Relaxed surfaces of CaSr2NOH (Pnma)

Miller indices refer to the conventional cell with roughly a = 7.3 Å, b = 3.7 Å, c = 15.6 Å. A slab's termination, or an adsorbate's site, needn't be the most stable one. Unless it was free, the lattice is the bulk crystal's, which may come from another functional.

A (001) slab (4 Ca, 4 H, 4 N, 4 O and 8 Sr atoms), relaxed in r2SCAN:
24
Lattice="3.6722 0 0 0 7.3133 0 0 0 28.3536" pbc="T T F"
Sr 2.754 2.61 7.798
H 0.918 4.595 7.843
Sr 2.754 6.578 7.805
N 0.918 0.941 7.927
Ca 0.918 0.945 10.182
O 2.754 2.78 10.279
O 2.754 6.414 10.269
Ca 0.918 4.552 10.424
Sr 2.754 6.31 12.717
H 0.918 0.917 12.773
N 0.918 4.643 12.78
Sr 2.754 2.885 12.864
Sr 0.918 4.428 15.49
Sr 0.918 1.003 15.636
N 2.754 2.67 15.573
H 2.754 6.397 15.581
Ca 2.754 2.762 17.93
O 0.918 0.9 18.085
O 0.918 4.534 18.075
Ca 2.754 6.368 18.171
N 2.754 6.373 20.427
Sr 0.918 0.735 20.549
H 2.754 2.719 20.51
Sr 0.918 4.703 20.556

A (210) slab (16 Ca, 16 H, 16 N, 16 O and 32 Sr atoms), relaxed in r2SCAN:
96
Lattice="10.3646 0 0 0 15.5702 0 0 0 23.3798" pbc="T T F"
Sr 10.24 1.563 7.611
Sr 5.057 6.222 7.611
Sr 2.467 9.118 7.576
Sr 7.649 14.237 7.576
H 2.559 1.517 7.718
H 7.741 6.268 7.718
H 5.226 9.18 7.661
H 0.044 14.175 7.661
Sr 5.335 1.313 7.832
Sr 0.152 6.473 7.832
Sr 7.955 9.342 7.791
Sr 2.773 14.013 7.791
N 7.873 1.398 7.931
N 2.691 6.387 7.931
N 0.051 9.212 7.886
N 5.233 14.143 7.886
O 0.116 3.866 8.13
O 5.299 3.919 8.13
Ca 0.137 11.507 8.132
O 2.592 11.584 8.121
Ca 5.319 11.849 8.132
O 7.775 11.771 8.121
Ca 7.704 3.745 8.154
Ca 2.522 4.04 8.154
H 0.032 1.351 10.239
H 5.214 6.434 10.239
Sr 10.297 9.046 10.339
H 2.63 9.133 10.333
N 7.745 9.15 10.306
N 2.563 14.206 10.306
H 7.812 14.222 10.333
Sr 5.115 14.31 10.339
Sr 7.725 1.358 10.367
Sr 2.543 6.427 10.367
Sr 5.279 9.2 10.416
Ca 7.832 11.525 10.447
O 0.014 11.668 10.45
O 5.196 11.687 10.45
Ca 2.649 11.83 10.447
Sr 0.097 14.155 10.416
Sr 2.701 1.277 10.477
N 5.245 1.358 10.458
Ca 5.171 3.719 10.462
O 2.635 3.916 10.457
O 7.817 3.869 10.457
Ca 10.353 4.067 10.462
N 0.062 6.427 10.458
Sr 7.883 6.508 10.477
Ca 2.555 3.74 12.933
O 0.008 3.883 12.93
O 5.19 3.902 12.93
Ca 7.737 4.045 12.933
N 5.142 9.143 12.921
Sr 7.686 9.062 12.903
Ca 5.216 11.504 12.918
O 2.57 11.654 12.923
O 7.752 11.701 12.923
Ca 0.033 11.852 12.918
N 10.324 14.212 12.921
Sr 2.503 14.294 12.903
Sr 0.09 1.261 13.041
H 7.756 1.348 13.046
Sr 5.107 1.415 12.964
H 2.574 6.437 13.046
Sr 10.289 6.37 12.964
Sr 5.272 6.525 13.041
Sr 2.662 9.143 13.013
Sr 7.844 14.212 13.013
N 2.641 1.365 13.074
N 7.824 6.421 13.074
H 10.355 9.136 13.141
H 5.173 14.22 13.141
Ca 10.25 3.722 15.248
Ca 5.067 4.064 15.248
Ca 2.683 11.53 15.226
O 5.088 11.704 15.25
O 10.27 11.651 15.25
Ca 7.865 11.825 15.226
O 7.794 3.799 15.259
O 2.612 3.986 15.259
N 2.514 9.183 15.448
N 7.696 14.172 15.448
N 10.336 1.427 15.494
N 5.153 6.358 15.494
Sr 5.052 9.098 15.548
Sr 10.234 14.258 15.548
Sr 2.432 1.557 15.588
Sr 7.614 6.228 15.588
H 5.161 1.395 15.719
H 10.343 6.39 15.719
H 7.828 9.302 15.662
H 2.646 14.054 15.662
Sr 7.92 1.333 15.804
Sr 2.737 6.452 15.804
Sr 0.147 9.348 15.769
Sr 5.329 14.007 15.769

A (001) slab (8 Ca, 8 H, 8 N, 8 O and 16 Sr atoms), relaxed in r2SCAN with the first 24 atoms held:
48
Lattice="3.6722 0 0 0 7.3133 0 0 0 43.9238" pbc="T T F"
Sr 0.918 4.425 15.485
Sr 0.918 1.002 15.637
N 2.754 2.663 15.566
H 2.754 6.396 15.599
Ca 2.754 2.772 17.906
O 0.918 0.857 18.077
O 0.918 4.514 18.061
Ca 2.754 6.429 18.232
H 2.754 2.739 20.54
Sr 0.918 4.658 20.501
N 2.754 6.32 20.572
Sr 0.918 0.768 20.654
Sr 2.754 6.545 23.27
N 0.918 0.994 23.351
Sr 2.754 2.655 23.423
H 0.918 4.574 23.384
Ca 0.918 0.885 25.691
O 2.754 6.456 25.847
O 2.754 2.799 25.862
Ca 0.918 4.541 26.018
H 0.918 0.917 28.325
Sr 2.754 6.311 28.286
Sr 2.754 2.888 28.439
N 0.918 4.65 28.358
Sr 2.754 2.612 7.787
H 0.918 4.595 7.832
Sr 2.754 6.579 7.8
N 0.918 0.943 7.921
Ca 0.918 0.952 10.175
O 2.754 2.785 10.269
O 2.754 6.413 10.264
Ca 0.918 4.554 10.42
Sr 2.754 6.313 12.713
H 0.918 0.92 12.76
N 0.918 4.644 12.778
Sr 2.754 2.887 12.859
N 2.754 2.669 31.146
Sr 0.918 4.426 31.064
Sr 0.918 1 31.211
H 2.754 6.393 31.164
Ca 2.754 2.759 33.504
O 0.918 0.9 33.659
O 0.918 4.528 33.655
Ca 2.754 6.361 33.749
N 2.754 6.371 36.002
Sr 0.918 0.735 36.124
H 2.754 2.718 36.092
Sr 0.918 4.701 36.137
